Relaxed surfaces of KYGeS3 (Pnma)

Miller indices refer to the conventional cell with roughly a = 8.6 Å, b = 3.9 Å, c = 17.4 Å. A slab's termination, or an adsorbate's site, needn't be the most stable one. Unless it was free, the lattice is the bulk crystal's, which may come from another functional.

A (001) slab (4 Ge, 4 K, 12 S and 4 Y atoms), relaxed in r2SCAN+rVV10:
24
Lattice="3.9212 0 0 0 8.678 0 0 0 32.7827" pbc="T T F"
S 2.941 7.395 7.837
Ge 0.98 5.907 8.029
K 2.941 3.265 10.163
S 0.98 5.78 10.436
Y 2.941 7.739 10.527
S 0.98 0.913 10.639
S 2.941 7.762 13.284
Y 0.98 0.937 13.395
S 2.941 2.88 13.475
K 0.98 5.37 13.587
Ge 2.941 2.833 15.912
S 0.98 1.288 16.099
S 0.98 5.627 16.683
Ge 2.941 7.173 16.871
K 0.98 1.031 19.196
S 2.941 7.219 19.308
Y 0.98 5.276 19.387
S 2.941 3.423 19.498
S 0.98 5.252 22.143
S 0.98 1.441 22.347
Y 2.941 3.4 22.256
K 2.941 7.604 22.62
Ge 0.98 1.568 24.754
S 2.941 3.056 24.946

A (101) slab (8 Ge, 8 K, 24 S and 8 Y atoms), relaxed in r2SCAN+rVV10:
48
Lattice="3.9212 0 0 0 19.7755 0 0 0 31.8307" pbc="T T F"
Ge 0.98 2.386 7.943
K 0.98 9.606 8.548
S 0.98 0.197 8.832
S 2.941 3.259 9.231
K 0.98 17.005 9.776
S 0.98 7.194 10.215
S 2.941 10.652 10.526
Y 2.941 0.935 10.603
S 0.98 14.222 11.223
Ge 0.98 5.076 11.309
S 2.941 18.154 11.764
Y 2.941 8.139 11.882
Y 0.98 11.642 12.151
S 0.98 1.54 12.373
Ge 2.941 14.772 12.704
S 2.941 5.617 12.819
S 0.98 9.216 13.421
Y 0.98 18.835 13.508
S 2.941 12.599 13.822
K 2.941 2.895 14.319
S 0.98 16.498 14.924
S 2.941 19.54 15.31
Ge 0.98 6.272 15.557
K 2.941 9.945 15.708
K 0.98 13.638 16.123
Ge 2.941 17.312 16.274
S 0.98 4.044 16.521
S 2.941 7.086 16.907
K 0.98 0.913 17.512
S 0.98 10.984 18.008
Y 2.941 4.748 18.323
S 2.941 14.367 18.409
S 0.98 17.967 19.012
Ge 0.98 8.812 19.127
S 2.941 2.268 19.458
Y 2.941 11.942 19.679
Y 0.98 15.445 19.949
S 0.98 5.429 20.067
Ge 2.941 18.507 20.521
S 2.941 9.362 20.608
Y 0.98 2.874 21.228
S 0.98 12.932 21.305
S 2.941 16.39 21.616
K 2.941 6.579 22.055
S 0.98 0.549 22.6
S 2.941 3.611 22.998
K 2.941 13.978 23.282
Ge 2.941 1.422 23.887

A (210) slab (16 Ge, 16 K, 48 S and 16 Y atoms), relaxed in r2SCAN+rVV10 with the first 48 atoms held:
96
Lattice="11.6966 0 0 0 17.7697 0 0 0 24.9626" pbc="T T F"
Ge 2.698 4.021 10.689
Ge 8.547 4.864 10.689
S 2.774 1.593 10.757
S 8.622 7.292 10.757
Y 0.016 1.457 10.908
Y 5.864 7.428 10.908
S 5.889 10.184 10.93
S 0.04 16.47 10.93
K 5.944 1.606 10.98
K 0.096 7.279 10.98
S 2.995 13.054 10.957
S 8.843 13.601 10.957
S 9.027 1.299 11.123
S 0.224 4.169 11.096
S 6.073 4.716 11.096
S 3.179 7.585 11.123
Y 3.203 10.342 11.145
K 8.972 10.491 11.074
K 3.124 16.164 11.074
Y 9.051 16.312 11.145
S 0.446 10.478 11.296
S 6.294 16.176 11.296
Ge 0.521 12.906 11.364
Ge 6.369 13.749 11.364
Ge 0.069 4.021 13.598
Ge 5.918 4.864 13.598
S 0.144 1.593 13.667
S 5.993 7.292 13.667
Y 9.084 1.457 13.817
Y 3.235 7.428 13.817
S 3.26 10.184 13.839
S 9.108 16.47 13.839
K 3.315 1.606 13.889
K 9.163 7.279 13.889
S 0.366 13.054 13.866
S 6.214 13.601 13.866
S 6.398 1.299 14.033
S 9.292 4.169 14.005
S 3.444 4.716 14.005
S 0.55 7.585 14.033
K 6.343 10.491 13.983
K 0.495 16.164 13.983
Y 0.574 10.342 14.055
Y 6.422 16.312 14.055
S 9.513 10.478 14.205
S 3.665 16.176 14.205
Ge 9.588 12.906 14.273
Ge 3.74 13.749 14.273
K 8.72 1.57 7.928
S 5.47 1.752 7.892
S 11.318 7.133 7.892
K 2.872 7.315 7.928
S 8.59 10.108 7.9
K 0 10.573 7.914
K 5.849 16.081 7.914
S 2.742 16.547 7.9
Y 2.745 1.361 8.147
Y 8.593 7.524 8.147
S 0.088 1.271 8.188
Ge 5.305 4.016 8.152
Ge 11.153 4.869 8.152
S 5.936 7.613 8.188
S 2.905 4.15 8.255
S 8.754 4.735 8.255
Y 5.971 10.403 8.349
Y 0.122 16.252 8.349
S 3.217 10.399 8.37
S 5.613 13.038 8.351
S 11.462 13.616 8.351
S 9.066 16.255 8.37
Ge 3.295 12.847 8.456
Ge 9.144 13.807 8.456
Ge 8.991 3.962 16.507
Ge 3.143 4.922 16.507
Y 6.316 1.518 16.614
S 9.07 1.515 16.593
S 6.674 4.154 16.612
S 0.825 4.731 16.612
Y 0.468 7.367 16.614
S 3.221 7.37 16.593
S 9.381 13.035 16.707
S 3.533 13.62 16.707
S 0.503 10.156 16.774
Y 9.542 10.245 16.815
Ge 6.982 12.901 16.811
Ge 1.133 13.753 16.811
Y 3.694 16.409 16.815
S 6.351 16.498 16.774
K 0.59 1.688 17.049
K 6.438 7.196 17.049
K 3.567 10.455 17.035
K 9.415 16.2 17.035
S 3.697 1.223 17.063
S 9.545 7.662 17.063
S 6.817 10.636 17.071
S 0.969 16.018 17.071

A (211) slab (16 Ge, 16 K, 48 S and 16 Y atoms), relaxed in r2SCAN+rVV10 with the first 36 atoms held:
96
Lattice="11.6966 0 0 2.6291 18.0063 0 0 0 27.3333" pbc="T T F"
S 5.808 7.705 11.519
S 8.518 10.301 11.748
K 11.601 10.581 11.94
Y 5.832 10.422 11.986
S 3.075 10.532 12.157
S 5.624 13.129 12.239
S 11.472 13.668 12.327
Ge 3.15 12.917 12.616
Ge 8.998 13.749 12.753
S 2.669 16.505 12.764
K 5.753 16.179 12.856
Y 11.681 16.314 12.951
S 2.774 1.381 13.061
S 8.923 16.155 13.078
Y 11.713 1.222 13.187
K 5.944 1.358 13.282
S 9.027 1.032 13.375
Ge 2.698 3.788 13.386
Ge 8.547 4.62 13.522
S 11.921 3.868 13.811
S 6.073 4.408 13.9
S 8.622 7.004 13.981
K 11.792 6.956 14.199
Y 5.864 7.114 14.152
S 3.179 7.235 14.39
S 5.889 9.831 14.619
K 8.972 10.11 14.811
Y 3.203 9.952 14.857
S 12.142 10.062 15.028
S 2.995 12.658 15.11
S 8.843 13.198 15.198
Ge 12.218 12.447 15.487
Ge 6.369 13.279 15.624
S 11.737 16.034 15.635
K 3.124 15.709 15.727
Y 9.051 15.844 15.822
Ge 1.792 5.503 7.692
S 2.223 7.722 8.248
S 11.204 5.358 8.313
K 5.509 7.863 8.36
S 8.571 8.216 8.639
Y 11.25 8.111 8.672
S 11.225 10.722 8.786
K 2.639 11.114 8.833
Y 8.612 10.92 9.234
S 5.843 10.902 9.261
Ge 5.032 4.074 9.448
S 2.755 4.216 9.73
Ge 5.916 13.304 9.732
S 8.231 13.526 9.68
K 8.477 16.578 9.671
S 2.379 14.071 9.775
S 5.337 17.034 9.759
Ge 11.757 14.25 9.894
S 5.403 1.981 10.12
K 8.706 1.851 10.217
Y 2.711 16.676 10.18
S 11.672 16.693 10.201
Y 2.677 1.519 10.372
S 11.741 1.448 10.486
Ge 11.14 5.083 10.711
S 8.72 4.886 11.024
S 11.271 7.494 11.233
K 2.771 7.097 11.29
Y 8.487 7.583 11.258
S 3.233 3.962 15.825
S 11.815 0.887 15.943
S 6.267 15.705 15.885
Y 9.067 0.738 16.05
S 6.338 0.548 16.179
K 3.248 0.937 16.236
Ge 11.659 3.311 16.228
Ge 5.687 4.086 16.252
S 9.237 3.372 16.54
Y 3.02 6.561 16.843
S 5.75 6.442 16.887
K 8.981 6.364 17.367
S 12.124 6.768 17.381
S 3.105 9.236 17.501
Y 12.14 9.381 17.553
K 6.164 9.546 17.817
S 9.424 9.725 17.879
S 11.999 12.138 17.919
Ge 9.604 12.008 17.987
S 6.153 12.779 18.012
Ge 3.765 12.892 18.139
Y 6.303 15.526 18.513
S 8.958 15.61 18.532
S 3.586 15.091 18.747
K 12.021 15.208 18.736
S 9.085 0.315 18.777
Y 6.31 0.392 18.789
Ge 9.01 2.712 19.086
S 3.68 0.027 19.22
K 0.565 0.488 19.167
S 6.794 2.926 19.385

A (212) slab (16 Ge, 16 K, 48 S and 16 Y atoms), relaxed in r2SCAN+rVV10 with the first 40 atoms held:
96
Lattice="11.6966 0 0 5.2582 18.698 0 0 0 26.9982" pbc="T T F"
S 13.88 8.371 11.365
K 5.354 8.29 11.572
Y 11.123 8.454 11.55
S 7.928 17.946 11.62
K 11.011 17.61 11.662
S 8.437 8.537 11.804
Y 5.242 17.729 11.776
S 14.181 17.553 11.877
S 5.403 2.051 12.356
S 11.147 11.067 12.429
Y 2.645 1.874 12.457
S 11.656 1.657 12.613
K 8.573 1.994 12.572
Y 8.461 11.15 12.683
K 14.23 11.313 12.661
S 5.704 11.232 12.868
Ge 5.327 4.379 13.047
Ge 11.176 5.18 13.31
S 8.253 13.785 13.348
S 2.854 4.393 13.48
S 14.101 14.305 13.518
S 8.702 4.913 13.65
Ge 5.779 13.518 13.689
Ge 11.627 14.319 13.951
S 11.251 7.466 14.13
K 2.725 7.385 14.337
Y 8.493 7.548 14.315
K 8.382 16.704 14.426
S 5.299 17.041 14.385
Y 14.31 16.824 14.541
S 5.808 7.631 14.569
S 11.552 16.647 14.642
S 2.774 1.145 15.121
Y 11.713 0.969 15.222
S 8.518 10.161 15.194
K 5.944 1.088 15.337
S 9.027 0.752 15.378
Y 5.832 10.244 15.448
K 11.601 10.408 15.426
S 3.075 10.327 15.633
Ge 4.461 6.98 7.706
S 7.462 16.084 8.126
S 2.147 6.761 8.197
Ge 5.252 16.235 8.485
S 4.853 9.12 8.564
S 5.319 0.221 8.747
K 8.143 9.238 8.719
K 13.688 18.352 8.717
Y 13.868 9.416 8.977
S 11.189 9.585 9.061
Y 7.932 18.506 9.084
S 16.857 18.563 9.145
Ge 7.618 5.3 9.241
S 7.999 3.118 9.534
K 5.319 12.37 9.537
K 11.306 2.972 9.643
S 5.349 5.407 9.577
S 13.883 11.995 9.562
Y 5.284 2.61 9.722
S 2.654 2.511 9.806
Y 11.298 12.105 10.101
S 8.554 12.22 10.093
Ge 2.05 6.075 10.523
S 11.325 5.848 10.857
S 5.069 15.188 10.902
Ge 8.625 14.456 11.065
Ge 14.346 15.202 11.214
S 11.074 14.539 11.508
S 5.881 4.159 15.491
Ge 2.609 3.496 15.784
Ge 8.33 4.242 15.933
S 11.885 3.51 16.096
S 5.63 12.85 16.142
Ge 14.905 12.623 16.476
S 8.401 6.478 16.905
Y 5.657 6.593 16.897
S 14.301 16.187 17.192
Y 11.67 16.088 17.276
S 3.072 6.703 17.436
S 11.606 13.291 17.421
K 5.648 15.726 17.355
K 11.636 6.328 17.461
S 8.956 15.58 17.464
Ge 9.336 13.398 17.757
S 0.098 0.135 17.853
Y 9.023 0.192 17.914
S 5.765 9.113 17.937
Y 3.087 9.282 18.021
K 3.267 0.346 18.281
K 8.812 9.46 18.279
S 11.636 18.477 18.251
S 12.102 9.578 18.435
Ge 11.703 2.463 18.513
S 14.808 11.937 18.801
S 9.493 2.614 18.873
Ge 12.493 11.718 19.292

A (213) slab (16 Ge, 16 K, 48 S and 16 Y atoms), relaxed in r2SCAN+rVV10 with the first 40 atoms held:
96
Lattice="11.6966 0 0 -3.8094 19.7973 0 0 0 28.6752" pbc="T T F"
Ge -0.659 15.924 11.931
S 7.663 16.727 11.872
S -0.631 9.972 11.981
Ge 5.189 16.681 12.303
Ge 7.956 5.682 12.631
Ge 2.108 6.438 13.003
S 2.079 12.39 12.953
S 5.483 5.635 13.061
K 1.943 18.976 13.107
S -1.14 19.315 13.113
Y -0.606 12.437 13.216
K 5.163 12.602 13.217
Y 7.871 19.078 13.237
S -0.366 6.126 13.303
S 5.114 18.89 13.312
S 8.333 12.493 13.411
S 2.183 8.587 14.134
S 5.403 2.19 14.233
S -0.815 14.954 14.242
Y 2.645 2.002 14.308
K 5.354 8.478 14.328
Y -0.574 8.643 14.329
S -0.04 1.765 14.432
K 8.573 2.104 14.438
Ge 8.408 14.642 14.542
S 5.034 15.445 14.483
S 8.437 8.69 14.592
Ge 2.56 15.398 14.914
Ge 5.327 4.399 15.242
Ge -0.521 5.156 15.614
S -0.55 11.108 15.564
S 2.854 4.353 15.673
K -0.686 17.694 15.718
S 7.928 18.032 15.724
Y 8.461 11.154 15.827
K 2.534 11.32 15.828
Y 5.242 17.796 15.848
S 8.702 4.844 15.914
S 2.485 17.607 15.923
S 5.704 11.21 16.022
Ge 6.879 9.294 7.544
S 4.715 8.867 8.1
S 7.445 11.041 8.854
K -0.909 11.174 9.03
Y 4.731 11.305 9.391
S 2.102 11.411 9.425
S -1.544 17.998 9.389
Ge 7.919 18.126 9.705
K 8.47 0.44 10.338
S 4.776 13.755 10.267
K 7.907 14.096 10.324
S 5.373 0.924 10.437
Ge 4.612 7.757 10.416
S -0.048 0.506 10.746
Y 2.733 0.463 10.691
S 2.309 7.442 10.659
S -0.576 13.808 10.747
Y 2.173 13.811 10.829
S 8.095 3.666 11.637
S 4.832 9.864 11.602
K -0.334 3.473 11.686
K 8.024 9.657 11.722
Y 2.029 9.93 11.723
S 2.713 3.043 11.779
Y 5.352 3.147 11.793
S 1.86 15.994 12.44
S 2.852 0.853 16.823
S -0.535 7.331 16.752
Y 8.377 7.332 16.827
S 8.264 13.655 16.849
Y 0.049 0.72 16.919
S 9.02 0.493 16.964
Ge 5.834 13.386 17.147
K 2.629 7.099 17.279
S 5.745 7.411 17.288
K 6.055 1.427 17.435
Ge 2.695 3.045 17.806
S 2.548 13.959 18.121
S 0.395 3.094 18.173
S 8.423 9.748 18.167
Y 5.751 9.863 18.254
Y 2.594 16.755 18.45
S 5.223 16.807 18.384
Ge 0.293 13.986 18.547
K 8.259 16.302 18.501
K -0.235 10.036 18.551
S -0.115 16.182 18.605
S 3.06 10.123 18.696
S 5.752 12.421 19.358
S -3.7 19.302 19.378
Y 5.241 19.411 19.42
S 2.574 19.014 19.711
Ge 3.436 12.147 19.798
K -0.563 19.358 19.869
Ge 0.05 1.738 20.393
S 9.526 1.902 20.613

A (213) slab (24 Ge, 24 K, 72 S and 24 Y atoms), relaxed in r2SCAN+rVV10 with the first 41 atoms held:
144
Lattice="11.6966 0 0 -3.8094 19.7973 0 0 0 33.8977" pbc="T T F"
Ge 8.408 14.642 14.542
S 5.034 15.445 14.483
S 8.437 8.69 14.592
Ge 2.56 15.398 14.914
Ge 5.327 4.399 15.242
Ge -0.521 5.156 15.614
S -0.55 11.108 15.564
S 2.854 4.353 15.673
K -0.686 17.694 15.718
S 7.928 18.032 15.724
Y 8.461 11.154 15.827
K 2.534 11.32 15.828
Y 5.242 17.796 15.848
S 8.702 4.844 15.914
S 2.485 17.607 15.923
S 5.704 11.21 16.022
S -0.446 7.305 16.745
S 2.774 0.908 16.844
Y 0.016 0.719 16.919
K 2.725 7.195 16.939
Y 8.493 7.361 16.94
S 8.253 13.671 16.854
S 9.027 0.482 17.043
K 5.944 0.821 17.05
S 2.405 14.162 17.095
S 5.808 7.407 17.203
Ge 5.779 13.359 17.154
Ge -0.069 14.116 17.525
Ge 2.698 3.117 17.853
Ge 8.547 3.873 18.225
S 8.518 9.825 18.175
S 0.224 3.07 18.284
K 8.382 16.411 18.329
S 5.299 16.75 18.335
Y 5.832 9.872 18.438
K -0.096 10.037 18.44
S 6.073 3.561 18.525
S -0.144 16.325 18.534
Y 2.613 16.513 18.459
S 3.075 9.927 18.633
S 8.622 6.022 19.356
Ge 6.872 9.257 7.53
S 4.726 8.804 8.139
S 7.46 10.988 8.845
K -0.897 11.147 9.01
S 2.125 11.334 9.403
Y 4.756 11.264 9.414
S -1.516 17.822 9.571
Ge 7.937 18.003 9.823
K 8.463 0.274 10.298
S 4.793 13.706 10.276
S 5.377 0.863 10.413
Ge 4.623 7.735 10.45
K 7.935 14.117 10.368
S -0.017 0.446 10.733
Y 2.764 0.38 10.736
S 2.309 7.412 10.716
S -0.599 13.732 10.753
Y 2.153 13.741 10.796
K -0.318 3.468 11.626
S 4.844 9.836 11.637
S 8.089 3.557 11.679
K 8.034 9.654 11.718
Y 2.032 9.934 11.731
S 1.763 16.17 11.741
S 2.728 2.989 11.762
Y 5.372 3.057 11.804
Ge -0.544 15.937 11.846
S -0.624 9.969 11.946
S 7.639 16.713 12.046
Ge 5.223 16.691 12.339
Ge 7.856 5.52 12.769
S 2.111 12.366 13.018
K 1.997 18.909 13.036
S 5.487 5.555 13.057
Ge 2.126 6.432 13.051
Y -0.633 12.479 13.213
K 5.233 12.659 13.221
Y 7.873 19.112 13.248
S -1.097 19.306 13.19
S -0.319 6.125 13.318
S 5.131 18.936 13.315
S 8.336 12.464 13.363
S 2.188 8.6 14.145
Y 2.643 2.018 14.299
S 5.441 2.158 14.283
Y -0.569 8.658 14.333
S -0.019 1.819 14.427
K 8.626 2.077 14.441
K 5.351 8.446 14.384
S -0.895 14.874 14.408
S 5.633 12.377 19.489
Y 5.291 19.218 19.523
S -3.646 19.438 19.463
K 0.031 5.887 19.571
Y 5.856 6.047 19.578
S 2.616 18.97 19.647
Ge 3.176 12.107 19.726
K -0.454 19.431 19.669
S 3.127 6.174 19.77
S -0.241 12.857 19.754
Ge 9.096 12.829 20.124
Ge 0.056 1.863 20.428
S 5.874 8.543 20.805
S 9.262 1.787 20.851
Ge 5.7 2.647 20.946
S 3.376 2.434 20.99
Y 3.206 8.613 21.047
K 8.92 8.795 21.014
K 5.743 15.11 20.976
S 2.68 15.41 20.954
S 0.417 8.734 21.127
S -2.772 15.043 21.073
Y 0.024 15.249 21.085
S 5.798 4.834 22.045
Y 3.031 4.858 22.031
S 3.038 11.149 22.028
Y 2.708 17.937 22.137
S 5.488 18.086 22.058
Ge 0.593 10.934 22.229
S -0.024 17.743 22.165
K 8.991 4.522 22.427
S 0.406 4.946 22.542
S 9.03 11.624 22.536
K -3.005 18.735 22.604
Ge 9.131 0.508 22.988
Ge 6.789 11.487 23.235
S 6.824 0.521 23.378
S 3.079 7.275 23.402
Y 0.422 7.42 23.404
Y -2.669 14.266 23.584
S -0.048 14.263 23.624
K 6.128 7.521 23.778
S 6.353 13.596 23.814
K 2.995 13.746 23.766
S 9.416 7.677 23.885
S 0.355 9.992 24.487
S 2.732 16.744 24.605
Y -0.026 16.89 24.631
Ge 9.747 9.789 24.705
S -2.701 16.517 24.868
K 5.875 16.905 25.088
Ge 2.69 18.995 25.591
S 0.468 19.171 25.82

A (100) slab (8 Ge, 8 K, 24 S and 8 Y atoms), relaxed in r2SCAN+rVV10:
48
Lattice="3.9212 0 0 0 17.7697 0 0 0 35.2257" pbc="T T F"
K 0.98 10.182 7.922
S 0.98 7.256 8.339
Ge 0.98 4.893 8.525
S 2.941 4.72 10.059
S 2.941 10.25 10.131
Y 2.941 7.407 10.271
Y 0.98 10.438 12.036
S 0.98 7.699 12.097
K 0.98 16.287 12.19
S 0.98 13.156 12.314
S 0.98 1.572 12.633
Ge 0.98 3.94 12.705
S 2.941 10.554 13.942
Ge 2.941 13.001 13.888
S 2.941 4.16 14.29
K 2.941 7.26 14.449
Y 2.941 1.475 14.541
S 2.941 16.439 14.497
S 0.98 1.259 16.415
Y 0.98 16.297 16.362
K 0.98 10.466 16.455
S 0.98 13.571 16.618
S 0.98 7.253 16.931
Ge 0.98 4.816 17.038
Ge 2.941 13.701 18.188
S 2.941 16.138 18.295
S 2.941 4.687 18.608
K 2.941 1.581 18.771
S 2.941 10.144 18.81
Y 2.941 7.412 18.864
S 0.98 7.555 20.729
Y 0.98 10.36 20.685
K 0.98 16.145 20.776
S 0.98 13.045 20.936
S 0.98 1.669 21.283
Ge 0.98 4.116 21.338
Ge 2.941 12.825 22.521
S 2.941 10.457 22.593
S 2.941 4.271 22.912
K 2.941 7.403 23.036
S 2.941 16.584 23.128
Y 2.941 1.553 23.19
Y 0.98 16.292 24.955
S 0.98 1.366 25.095
S 0.98 13.604 25.167
Ge 2.941 13.778 26.701
S 2.941 16.141 26.887
K 2.941 1.297 27.304

A (110) slab (12 Ge, 12 K, 36 S and 12 Y atoms), relaxed in r2SCAN+rVV10 with the first 24 atoms held:
72
Lattice="9.5228 0 0 0 17.7697 0 0 0 25.5326" pbc="T T F"
Y 2.038 1.457 11.353
K 2.136 7.279 11.397
S 2.068 16.47 11.367
S 2.294 4.169 11.469
S 2.566 10.478 11.592
Ge 2.658 12.906 11.634
Ge 8.479 4.864 12.112
S 8.572 7.292 12.154
K 9.002 10.491 12.348
S 8.844 13.601 12.277
S 9.07 1.299 12.379
Y 9.099 16.312 12.393
Y 5.992 7.428 13.14
K 6.09 1.606 13.184
S 6.022 10.184 13.154
S 6.248 4.716 13.256
Ge 6.612 13.749 13.42
S 6.52 16.176 13.378
S 3.003 1.593 13.941
Ge 2.911 4.021 13.899
S 3.275 13.054 14.064
K 3.433 16.164 14.135
S 3.501 7.585 14.166
Y 3.531 10.342 14.179
S 3.598 16.75 7.488
K 3.747 7.305 7.688
S 3.957 4.129 7.919
Y 3.481 1.504 7.957
S 3.931 10.572 8.08
Ge 3.86 12.836 8.296
K 0.905 10.478 8.507
S 0.72 7.067 8.612
S 1.093 1.259 8.802
S 1.268 13.551 8.914
Y 1.4 16.248 8.862
Ge 0.682 4.788 8.967
K 7.714 1.54 9.518
S 7.63 10.035 9.502
Y 7.759 7.458 9.703
S 8.319 16.123 9.726
S 7.894 4.692 9.774
Ge 8.491 13.718 9.849
Ge 4.536 4.041 10.18
K 5.158 16.098 10.179
S 4.621 1.55 10.309
S 5.172 7.515 10.506
Y 5.175 10.306 10.481
S 4.81 13.035 10.532
S 0.759 4.15 15
S 0.397 16.4 15.027
Y 0.393 1.421 15.051
S 0.947 10.435 15.224
K 0.411 7.214 15.353
Ge 1.032 12.926 15.352
Ge 6.6 4.833 15.684
S 6.773 7.238 15.807
S 7.197 13.577 15.759
Y 7.332 16.343 15.829
S 7.461 1.151 16.03
K 7.378 10.425 16.015
S 4.301 4.667 16.619
Ge 4.887 13.673 16.565
Y 4.168 7.363 16.67
S 4.476 10.144 16.73
S 4.848 15.952 16.921
K 4.663 1.593 17.026
Ge 1.708 3.951 17.237
S 1.638 1.687 17.452
Y 2.088 10.389 17.575
S 1.612 13.014 17.614
K 1.821 16.19 17.845
S 1.971 7.865 18.045
